Relaxed structures: F-43m CuBr(100) on Cmcm AgCuS(010)

4 cells of CuBr(100) on 2 of AgCuS(010), with [01-1] along [100]; the film is strained by +2.0% and −1.1% in the plane and −0.7% along its normal. The learned potential PET-MAD placed the film on the substrate, for up to three pairs of terminations. DFT then relaxed up to 6 Å on each side of the interface, with the rest of the substrate held and the rest of the film rigid, and the same atoms of each slab alone.

The interface (28 Ag, 32 Br, 60 Cu and 28 S atoms), relaxed in r2SCAN+rVV10:
148
Lattice="7.8679 0 0 0 8.1124 0 0 0 60.48" pbc="T T F"
S 0.013 6.081 7.18
S 3.947 6.081 7.18
Cu 1.98 6.078 8.237
Cu 5.914 6.078 8.237
Ag 0.013 4.114 8.601
Ag 3.947 4.114 8.601
Ag 0.008 8.044 8.605
Ag 3.942 8.044 8.605
Cu 1.973 2.011 9.132
Cu 5.907 2.011 9.132
S 0.005 2.028 9.887
S 3.939 2.028 9.887
S 1.974 6.084 10.582
S 5.908 6.084 10.582
Cu 0.008 6.078 11.661
Cu 3.942 6.078 11.661
Ag 1.974 4.082 11.984
Ag 5.908 4.082 11.984
Ag 1.966 8.078 11.998
Ag 5.9 8.078 11.998
Cu 3.933 2.024 12.21
Cu 7.867 2.024 12.21
S 1.967 2.028 13.303
S 5.901 2.028 13.303
S 0 6.084 13.939
S 3.934 6.084 13.939
Cu 1.967 6.084 15.024
Cu 5.901 6.084 15.024
Ag 0 0 15.3
Ag 3.934 0 15.3
Ag 0 4.056 15.3
Ag 3.934 4.056 15.3
Cu 1.967 2.028 15.577
Cu 5.901 2.028 15.577
S 0 2.028 16.662
S 3.934 2.028 16.662
S 1.967 6.084 17.298
S 5.901 6.084 17.298
Cu 0 6.084 18.383
Cu 3.934 6.084 18.383
Ag 1.967 0 18.66
Ag 5.901 0 18.66
Ag 1.967 4.056 18.66
Ag 5.901 4.056 18.66
Cu 0 2.028 18.936
Cu 3.934 2.028 18.936
S 1.967 2.028 20.021
S 5.901 2.028 20.021
S 0 6.084 20.657
S 3.934 6.084 20.657
Cu 1.967 6.084 21.742
Cu 5.901 6.084 21.742
Ag 0 0 22.019
Ag 3.934 0 22.019
Ag 0 4.056 22.019
Ag 3.934 4.056 22.019
Cu 1.967 2.028 22.295
Cu 5.901 2.028 22.295
S 0 2.028 23.38
S 3.934 2.028 23.38
S 1.967 6.084 24.017
S 5.901 6.084 24.017
Cu 3.921 5.95 25.08
Cu 0.002 6.078 25.108
Ag 1.911 3.98 25.272
Ag 5.959 4.042 25.379
Ag 2.04 8.074 25.433
Ag 5.835 8.014 25.546
Cu 7.86 1.956 25.639
Cu 3.941 2 25.681
S 1.946 2.019 26.744
S 5.917 2.026 26.757
S 3.879 5.795 27.355
S 0.207 6.034 27.388
Cu 5.965 6.006 27.851
Ag 4.013 0.08 28.058
Cu 2.088 6.116 28.659
Ag 0.004 4.049 28.822
Ag 0.002 7.987 28.863
Cu 1.909 1.938 29.045
Cu 5.838 1.893 29.026
Ag 3.806 3.94 28.991
S 3.9 1.75 30.129
S 7.787 1.976 30.1
Cu 2.711 8.053 30.414
Br 5.883 5.954 30.643
Br 1.928 5.977 31.068
Cu 0.021 1.794 32.24
Cu 7.232 5.844 32.606
Cu 4.636 5.86 32.8
Br 4.034 3.636 33.317
Br 4.046 8.065 33.419
Br 0.213 3.813 33.573
Br 0.051 7.975 33.611
Cu 5.915 4.396 34.562
Cu 2.175 7.959 34.902
Cu 5.846 0.108 35.021
Cu 2.327 3.903 34.963
Br 2.074 5.932 36.243
Br 2.067 1.864 36.273
Br 5.997 2.145 36.259
Br 5.998 6.089 36.263
Cu 0.099 1.948 37.69
Cu 4.033 1.948 37.69
Cu 0.099 6.004 37.69
Cu 4.033 6.004 37.69
Br 0.099 3.976 39.043
Br 4.033 3.976 39.043
Br 0.099 8.032 39.043
Br 4.033 8.032 39.043
Cu 2.066 3.976 40.482
Cu 6 3.976 40.482
Cu 2.066 8.032 40.482
Cu 6 8.032 40.482
Br 2.066 1.948 41.835
Br 6 1.948 41.835
Br 2.066 6.004 41.835
Br 6 6.004 41.835
Cu 0.099 1.948 43.274
Cu 4.033 1.948 43.274
Cu 0.099 6.004 43.274
Cu 4.033 6.004 43.274
Br 0.099 3.976 44.627
Br 4.033 3.976 44.627
Br 0.099 8.032 44.627
Br 4.033 8.032 44.627
Cu 2.066 3.976 46.067
Cu 6 3.976 46.067
Cu 2.066 8.032 46.067
Cu 6 8.032 46.067
Br 2.066 1.948 47.419
Br 6 1.948 47.419
Br 2.066 6.004 47.419
Br 6 6.004 47.419
Cu 4.041 1.942 48.881
Cu 0.092 1.957 48.876
Cu 0.107 5.999 48.881
Cu 4.026 6.013 48.876
Br 0.092 3.975 50.218
Br 4.026 3.98 50.204
Br 0.092 8.037 50.204
Br 4.026 8.032 50.218
Cu 6.005 0.684 51.386
Cu 5.989 3.215 51.383
Cu 2.071 4.74 51.386
Cu 2.055 7.271 51.383
Br 5.964 1.951 53.308
Br 2.03 6.007 53.308

The strained slab of F-43m CuBr(100) alone (32 Br and 32 Cu atoms), relaxed in r2SCAN+rVV10:
64
Lattice="7.8679 0 0 0 8.1124 0 0 0 35.84" pbc="T T F"
Br 5.814 6.526 6.479
Br 1.708 5.889 6.788
Cu 7.437 5.777 8.028
Cu 4.873 5.443 8.232
Cu 2.87 6.986 8.361
Br 0.136 0.115 9.348
Br 0.352 3.882 9.375
Br 4.006 3.687 9.452
Br 4.165 0.219 9.653
Cu 6.096 6.878 9.918
Cu 6.967 2.059 10.274
Cu 6.099 4.436 10.318
Cu 2.055 7.931 10.767
Cu 2.203 3.958 11.047
Br 6.011 5.958 12.247
Br 2.061 1.883 12.299
Br 2.064 6.016 12.27
Br 5.996 1.917 12.383
Cu 0.095 1.926 13.721
Cu 4.029 1.926 13.721
Cu 0.095 5.983 13.721
Cu 4.029 5.983 13.721
Br 0.095 3.955 15.073
Br 4.029 3.955 15.073
Br 0.095 8.011 15.073
Br 4.029 8.011 15.073
Cu 2.062 3.955 16.513
Cu 5.996 3.955 16.513
Cu 2.062 8.011 16.513
Cu 5.996 8.011 16.513
Br 2.062 1.926 17.866
Br 5.996 1.926 17.866
Br 2.062 5.983 17.866
Br 5.996 5.983 17.866
Cu 0.095 1.926 19.305
Cu 4.029 1.926 19.305
Cu 0.095 5.983 19.305
Cu 4.029 5.983 19.305
Br 0.095 3.955 20.658
Br 4.029 3.955 20.658
Br 0.095 8.011 20.658
Br 4.029 8.011 20.658
Cu 2.062 3.955 22.097
Cu 5.996 3.955 22.097
Cu 2.062 8.011 22.097
Cu 5.996 8.011 22.097
Br 2.062 1.926 23.45
Br 5.996 1.926 23.45
Br 2.062 5.983 23.45
Br 5.996 5.983 23.45
Cu 0.088 1.935 24.907
Cu 4.037 1.921 24.911
Cu 0.103 5.977 24.911
Cu 4.022 5.992 24.907
Br 0.088 3.954 26.248
Br 4.022 3.959 26.235
Br 0.088 8.015 26.235
Br 4.022 8.01 26.248
Cu 6 0.663 27.416
Cu 5.984 3.194 27.414
Cu 2.066 4.719 27.416
Cu 2.05 7.25 27.414
Br 5.96 1.93 29.339
Br 2.026 5.986 29.339

The interface (28 Ag, 32 Br, 60 Cu and 28 S atoms), relaxed in r2SCAN+rVV10:
148
Lattice="7.8679 0 0 0 8.1124 0 0 0 57.6" pbc="T T F"
S 0.013 6.081 6.634
S 3.947 6.081 6.634
Cu 1.98 6.078 7.691
Cu 5.914 6.078 7.691
Ag 0.013 4.114 8.054
Ag 3.947 4.114 8.054
Ag 0.008 8.044 8.059
Ag 3.942 8.044 8.059
Cu 1.973 2.011 8.585
Cu 5.907 2.011 8.585
S 0.005 2.028 9.34
S 3.939 2.028 9.34
S 1.974 6.084 10.036
S 5.908 6.084 10.036
Cu 0.008 6.078 11.115
Cu 3.942 6.078 11.115
Ag 1.974 4.082 11.438
Ag 5.908 4.082 11.438
Ag 1.966 8.078 11.452
Ag 5.9 8.078 11.452
Cu 3.933 2.024 11.663
Cu 7.867 2.024 11.663
S 1.967 2.028 12.756
S 5.901 2.028 12.756
S 0 6.084 13.393
S 3.934 6.084 13.393
Cu 1.967 6.084 14.478
Cu 5.901 6.084 14.478
Ag 0 0 14.754
Ag 3.934 0 14.754
Ag 0 4.056 14.754
Ag 3.934 4.056 14.754
Cu 1.967 2.028 15.03
Cu 5.901 2.028 15.03
S 0 2.028 16.116
S 3.934 2.028 16.116
S 1.967 6.084 16.752
S 5.901 6.084 16.752
Cu 0 6.084 17.837
Cu 3.934 6.084 17.837
Ag 1.967 0 18.113
Ag 5.901 0 18.113
Ag 1.967 4.056 18.113
Ag 5.901 4.056 18.113
Cu 0 2.028 18.39
Cu 3.934 2.028 18.39
S 1.967 2.028 19.475
S 5.901 2.028 19.475
S 0 6.084 20.111
S 3.934 6.084 20.111
Cu 1.967 6.084 21.196
Cu 5.901 6.084 21.196
Ag 0 0 21.473
Ag 3.934 0 21.473
Ag 0 4.056 21.473
Ag 3.934 4.056 21.473
Cu 1.967 2.028 21.749
Cu 5.901 2.028 21.749
S 0 2.028 22.834
S 3.934 2.028 22.834
S 1.967 6.084 23.47
S 5.901 6.084 23.47
Cu 0.007 6.123 24.598
Cu 3.928 6.127 24.602
Ag 5.898 0.024 24.746
Ag 1.959 0.061 24.749
Ag 1.965 4.057 24.831
Ag 5.89 4.106 24.887
Cu 0.02 2.047 25.107
Cu 3.897 2.044 25.107
S 5.893 2.017 26.108
S 1.959 2.036 26.219
S 0.143 6.207 26.905
S 3.749 6.213 26.907
Cu 5.879 6.163 27.194
Ag 0.038 4.133 28.107
Ag 3.862 4.136 28.104
Ag 3.967 0.069 28.316
Ag 7.797 0.069 28.307
Cu 5.883 2.136 28.335
Cu 1.944 6.2 28.372
Cu 1.949 1.981 28.588
S 3.973 2.193 29.502
S 7.793 2.188 29.503
Cu 1.943 7.97 30.124
Br 1.95 5.599 30.881
Cu 5.881 2.33 31.016
Br 5.883 4.716 31.214
Br 5.88 8.037 31.38
Br 1.948 1.121 32.092
Cu 7.855 5.243 32.541
Cu 3.918 5.239 32.55
Cu 4.434 1.194 32.824
Cu 7.326 1.195 32.824
Br 3.929 3.204 34.073
Br 7.832 3.207 34.07
Br 3.908 7.054 34.148
Br 7.852 7.054 34.147
Cu 1.944 3.011 35.509
Cu 5.882 3.008 35.525
Cu 1.945 7.078 35.55
Cu 5.88 7.067 35.53
Br 1.946 0.997 36.887
Br 5.88 0.997 36.887
Br 1.946 5.054 36.887
Br 5.88 5.054 36.887
Cu 3.913 0.998 38.327
Cu 7.847 0.998 38.327
Cu 3.913 5.054 38.327
Cu 7.847 5.054 38.327
Br 3.913 3.026 39.679
Br 7.847 3.026 39.679
Br 3.913 7.082 39.679
Br 7.847 7.082 39.679
Cu 1.946 3.026 41.119
Cu 5.88 3.026 41.119
Cu 1.946 7.082 41.119
Cu 5.88 7.082 41.119
Br 1.946 0.997 42.471
Br 5.88 0.997 42.471
Br 1.946 5.054 42.471
Br 5.88 5.054 42.471
Cu 3.913 0.998 43.911
Cu 7.847 0.998 43.911
Cu 3.913 5.054 43.911
Cu 7.847 5.054 43.911
Br 3.913 3.026 45.264
Br 7.847 3.026 45.264
Br 3.913 7.082 45.264
Br 7.847 7.082 45.264
Cu 1.946 3.026 46.703
Cu 5.88 3.026 46.703
Cu 1.946 7.082 46.703
Cu 5.88 7.082 46.703
Br 1.905 0.998 48.022
Br 5.839 5.054 48.022
Br 5.863 1.002 48.06
Br 1.929 5.058 48.06
Cu 7.802 0.994 49.646
Cu 3.794 1.119 49.575
Cu 3.868 5.05 49.646
Cu 7.728 5.176 49.575
Cu 2.025 2.822 50.464
Cu 5.959 6.878 50.464
Br 7.677 3.089 50.884
Br 3.743 7.145 50.884
Br 4.229 3.056 50.965
Br 0.295 7.112 50.965

The strained slab of F-43m CuBr(100) alone (32 Br and 32 Cu atoms), relaxed in r2SCAN+rVV10:
64
Lattice="7.8679 0 0 0 8.1124 0 0 0 33.6" pbc="T T F"
Br 6.087 0.775 6.934
Br 2.153 1.196 6.936
Br 1.741 4.821 6.941
Br 5.676 5.262 6.941
Cu 5.893 3.019 7.244
Cu 1.956 7.064 7.24
Cu 0.271 0.594 8.332
Cu 4.207 1.377 8.332
Cu 7.557 4.675 8.349
Cu 3.624 5.411 8.345
Br 7.858 2.772 9.8
Br 3.898 3.252 9.808
Br 7.833 6.83 9.809
Br 3.925 7.31 9.8
Cu 1.94 3.01 11.243
Cu 5.885 3.01 11.213
Cu 1.953 7.065 11.213
Cu 5.872 7.065 11.243
Br 1.941 0.982 12.588
Br 5.875 0.982 12.588
Br 1.941 5.039 12.588
Br 5.875 5.039 12.588
Cu 3.908 0.982 14.027
Cu 7.842 0.982 14.027
Cu 3.908 5.039 14.027
Cu 7.842 5.039 14.027
Br 3.908 3.01 15.38
Br 7.842 3.01 15.38
Br 3.908 7.067 15.38
Br 7.842 7.067 15.38
Cu 1.941 3.01 16.819
Cu 5.875 3.01 16.819
Cu 1.941 7.067 16.819
Cu 5.875 7.067 16.819
Br 1.941 0.982 18.172
Br 5.875 0.982 18.172
Br 1.941 5.039 18.172
Br 5.875 5.039 18.172
Cu 3.908 0.982 19.611
Cu 7.842 0.982 19.611
Cu 3.908 5.039 19.611
Cu 7.842 5.039 19.611
Br 3.908 3.01 20.964
Br 7.842 3.01 20.964
Br 3.908 7.067 20.964
Br 7.842 7.067 20.964
Cu 1.941 3.01 22.404
Cu 5.875 3.01 22.404
Cu 1.941 7.067 22.404
Cu 5.875 7.067 22.404
Br 1.901 0.983 23.722
Br 5.835 5.039 23.722
Br 5.859 0.987 23.76
Br 1.925 5.043 23.76
Cu 7.798 0.979 25.346
Cu 3.79 1.104 25.275
Cu 3.864 5.035 25.346
Cu 7.724 5.16 25.275
Cu 2.021 2.807 26.164
Cu 5.955 6.863 26.164
Br 7.673 3.074 26.584
Br 3.739 7.13 26.584
Br 4.225 3.04 26.665
Br 0.291 7.097 26.665
